Relaxed crystal structures

LiVTc2O6 (R3), relaxed in r2SCAN+U:
{"group": "R3", "cell": {"a": 5.055, "c": 14.006}, "sites": [["Tc", "3a", 0, 0, 0], ["Tc", "3a", 0, 0, 0.4964], ["Li", "3a", 0, 0, 0.2856], ["V", "3a", 0, 0, 0.8057], ["O", "9b", 0.019, 0.3394, 0.0752], ["O", "9b", 0.646, 0.9599, 0.5708]]}

LiVTc2O6 (P1), relaxed in r2SCAN+U:
{"group": "P1", "cell": {"a": 4.874, "b": 4.936, "c": 5.49, "alpha": 65.9, "beta": 64.9, "gamma": 62.7}, "sites": [["Li", "1a", 0, 0, 0], ["V", "1a", 0.2847, 0.2922, 0.1366], ["Tc", "1a", 0.4999, 0.5004, 0.5645], ["Tc", "1a", 0.7894, 0.7858, 0.612], ["O", "1a", 0.0834, 0.6839, 0.8373], ["O", "1a", 0.2067, 0.5623, 0.3593], ["O", "1a", 0.41, 0.0883, 0.8208], ["O", "1a", 0.5727, 0.9036, 0.3239], ["O", "1a", 0.6896, 0.3991, 0.8624], ["O", "1a", 0.8965, 0.1962, 0.3695]]}

LiV3O4 (C2/m), relaxed in r2SCAN+U:
{"group": "C2/m", "cell": {"a": 9.273, "b": 4.257, "c": 4.178, "beta": 115.84}, "sites": [["Li", "2a", 0, 0, 0], ["V", "2d", 0, 0.5, 0.5], ["V", "4i", 0.2506, 0, 0.7355], ["O", "2b", 0, 0.5, 0], ["O", "2c", 0, 0, 0.5], ["O", "4i", 0.2515, 0, 0.2368]]}

LiVTcO4 (Cm), relaxed in r2SCAN+U:
{"group": "Cm", "cell": {"a": 10.251, "b": 5.974, "c": 5.677, "beta": 122.49}, "sites": [["Li", "2a", 0, 0, 0], ["Li", "2a", 0.2509, 0, 0.7556], ["V", "4b", 0.3654, 0.2535, 0.3703], ["Tc", "2a", 0.6114, 0, 0.4052], ["Tc", "2a", 0.6217, 0, 0.8671], ["O", "2a", 0.3765, 0, 0.1549], ["O", "2a", 0.3889, 0, 0.621], ["O", "2a", 0.8448, 0, 0.5861], ["O", "2a", 0.8562, 0, 0.1261], ["O", "4b", 0.1054, 0.2428, 0.6255], ["O", "4b", 0.1269, 0.2793, 0.1452]]}

LiVRe2O6 (R3), relaxed in r2SCAN+U:
{"group": "R3", "cell": {"a": 5.026, "c": 14.138}, "sites": [["Re", "3a", 0, 0, 0], ["Re", "3a", 0, 0, 0.498], ["Li", "3a", 0, 0, 0.2921], ["V", "3a", 0, 0, 0.8133], ["O", "9b", 0.0221, 0.3356, 0.0777], ["O", "9b", 0.6542, 0.9679, 0.5763]]}

LiVTc2O6 (R3), relaxed in r2SCAN:
{"group": "R3", "cell": {"a": 5.026, "c": 14.077}, "sites": [["Tc", "3a", 0, 0, 0], ["Tc", "3a", 0, 0, 0.4963], ["Li", "3a", 0, 0, 0.2869], ["V", "3a", 0, 0, 0.8075], ["O", "9b", 0.0151, 0.3377, 0.0755], ["O", "9b", 0.6456, 0.9626, 0.571]]}

LiVTc2O6 (Pnnm), relaxed in r2SCAN+U:
{"group": "Pnnm", "cell": {"a": 4.779, "b": 4.799, "c": 8.773}, "sites": [["V", "2a", 0, 0, 0], ["Li", "2c", 0, 0.5, 0], ["Tc", "4e", 0, 0, 0.3252], ["O", "4g", 0.3175, 0.2838, 0], ["O", "8h", 0.325, 0.2661, 0.336]]}
